Relaxed crystal structures

WO3 (P-1), relaxed in r2SCANh:
{"group": "P-1", "cell": {"a": 7.33, "b": 7.539, "c": 7.734, "alpha": 89.12, "beta": 89.45, "gamma": 89.46}, "sites": [["W", "2i", 0.2451, 0.0252, 0.2838], ["W", "2i", 0.2507, 0.5269, 0.2166], ["W", "2i", 0.2494, 0.531, 0.7188], ["W", "2i", 0.2548, 0.0293, 0.7816], ["O", "2i", 0.0003, 0.9685, 0.2808], ["O", "2i", 0.0017, 0.4681, 0.7787], ["O", "2i", 0.2192, 0.5329, 0.495], ["O", "2i", 0.217, 0.0323, 1.0048], ["O", "2i", 0.2185, 0.2594, 0.273], ["O", "2i", 0.216, 0.7596, 0.7654], ["O", "2i", 0.2836, 0.7596, 0.2273], ["O", "2i", 0.2819, 0.2593, 0.7346], ["O", "2i", 0.2808, 0.4929, 0.9949], ["O", "2i", 0.2828, 0.9922, 0.5049], ["O", "2i", 0.498, 0.4677, 0.2803], ["O", "2i", 0.5001, 0.0314, 0.2174]]}

MgWO4 (C2/m), relaxed in r2SCANh:
{"group": "C2/m", "cell": {"a": 12.497, "b": 3.811, "c": 6.644, "beta": 107.34}, "sites": [["Mg", "4i", 0.1985, 0, 0.3128], ["W", "4i", 0.1053, 0, 0.7227], ["O", "4i", 0.141, 0, 0.9956], ["O", "4i", 0.2441, 0, 0.6513], ["O", "4i", 0.0481, 0, 0.3619], ["O", "4i", 0.3832, 0, 0.3049]]}

ZnWO4 (C2/m), relaxed in r2SCANh:
{"group": "C2/m", "cell": {"a": 12.796, "b": 3.761, "c": 6.665, "beta": 107.69}, "sites": [["Zn", "4i", 0.1923, 0, 0.3107], ["W", "4i", 0.103, 0, 0.7228], ["O", "4i", 0.138, 0, 0.9955], ["O", "4i", 0.2417, 0, 0.656], ["O", "4i", 0.0477, 0, 0.3638], ["O", "4i", 0.3889, 0, 0.3085]]}

MgW2O7 (P21/m), relaxed in r2SCANh:
{"group": "P2_1/m", "cell": {"a": 10.787, "b": 3.782, "c": 6.814, "beta": 98}, "sites": [["Mg", "2e", 0.4453, 0.25, 0.8321], ["W", "2e", 0.1052, 0.25, 0.9081], ["W", "2e", 0.3419, 0.25, 0.2823], ["O", "2e", 0.3809, 0.25, 0.5375], ["O", "2e", 0.4907, 0.25, 0.1489], ["O", "2e", 0.2681, 0.25, 0.9009], ["O", "2e", 0.176, 0.25, 0.2288], ["O", "2e", 0.0474, 0.25, 0.6662], ["O", "2e", 0.3571, 0.75, 0.2413], ["O", "2e", 0.0701, 0.75, 0.965]]}

Li2WO4 (C2/m), relaxed in r2SCANh:
{"group": "C2/m", "cell": {"a": 10.024, "b": 3.857, "c": 8.862, "beta": 121.18}, "sites": [["Li", "4i", 0.8926, 0, 0.2525], ["Li", "4i", 0.6118, 0, 0.4354], ["W", "4i", 0.1543, 0, 0.1906], ["O", "4i", 0.0926, 0, 0.9519], ["O", "4i", 0.3656, 0, 0.3104], ["O", "4i", 0.1219, 0, 0.3778], ["O", "4i", 0.6559, 0, 0.1927]]}

Li2WO4 (C2), relaxed in r2SCANh:
{"group": "C2", "cell": {"a": 9.914, "b": 3.959, "c": 8.779, "beta": 121.17}, "sites": [["Li", "4c", 0.8919, 0.02, 0.2557], ["Li", "4c", 0.6125, 0.0129, 0.4342], ["W", "4c", 0.152, 0.0594, 0.1909], ["O", "4c", 0.0926, 0.0039, 0.9508], ["O", "4c", 0.3641, 0.0053, 0.3081], ["O", "4c", 0.123, 0.0075, 0.381], ["O", "4c", 0.6545, 0.0122, 0.1943]]}

MgWO4 (C2), relaxed in r2SCANh:
{"group": "C2", "cell": {"a": 12.478, "b": 3.84, "c": 6.626, "beta": 107.37}, "sites": [["Mg", "4c", 0.1984, 0, 0.312], ["W", "4c", 0.1055, 0.0286, 0.7212], ["O", "4c", 0.1414, 0.0011, 0.9948], ["O", "4c", 0.2442, -0.0018, 0.6513], ["O", "4c", 0.0485, -0.0004, 0.363], ["O", "4c", 0.3835, 0.0037, 0.3047]]}

Li2W2O7 (C2), relaxed in r2SCANh:
{"group": "C2", "cell": {"a": 11.466, "b": 3.9, "c": 5.902, "beta": 89.99}, "sites": [["Li", "4c", 0.2133, 0.01, 0.1754], ["W", "4c", 0.0784, 0.0596, 0.7173], ["O", "2a", 0, 0.0043, 0], ["O", "4c", 0.0952, 0.0082, 0.4062], ["O", "4c", 0.2229, 0.0053, 0.8222], ["O", "4c", 0.0748, 0.5136, 0.7221]]}

Na2W2O7 (C2), relaxed in r2SCANh:
{"group": "C2", "cell": {"a": 13.119, "b": 3.933, "c": 6.021, "beta": 92.2}, "sites": [["Na", "4c", 0.2151, 0.02, 0.2022], ["W", "4c", 0.0651, 0.0774, 0.723], ["O", "2a", 0, 0.018, 0], ["O", "4c", 0.0827, 0.0235, 0.4178], ["O", "4c", 0.1947, 0.0193, 0.8158], ["O", "4c", 0.0603, 0.5258, 0.728]]}

MgWO4 (C2/m), relaxed in r2SCANh:
{"group": "C2/m", "cell": {"a": 10.291, "b": 9.262, "c": 7.053, "beta": 107.46}, "sites": [["Mg", "4g", 0, 0.6806, 0], ["Mg", "4i", 0.2986, 0, 0.6422], ["W", "4h", 0, 0.7484, 0.5], ["W", "4i", 0.2317, 0, 0.0963], ["O", "8j", 0.5407, 0.1523, 0.3022], ["O", "4i", 0.3591, 0, 0.9614], ["O", "8j", 0.6345, 0.3436, 0.0302], ["O", "4i", 0.3037, 0, 0.3575], ["O", "8j", 0.6426, 0.3555, 0.608]]}

MgWO4 (C2/m), relaxed in r2SCANh:
{"group": "C2/m", "cell": {"a": 9.688, "b": 8.866, "c": 7.648, "beta": 113.71}, "sites": [["Mg", "4g", 0, 0.1947, 0], ["Mg", "4i", 0.1948, 0, 0.3448], ["W", "4h", 0, 0.2125, 0.5], ["W", "4i", 0.7872, 0, 0.1393], ["O", "8j", 0.9959, 0.1495, 0.2608], ["O", "4i", 0.1506, 0, 0.0612], ["O", "8j", 0.666, 0.1537, 0.0838], ["O", "4i", 0.149, 0, 0.5842], ["O", "8j", 0.3462, 0.1667, 0.4256]]}
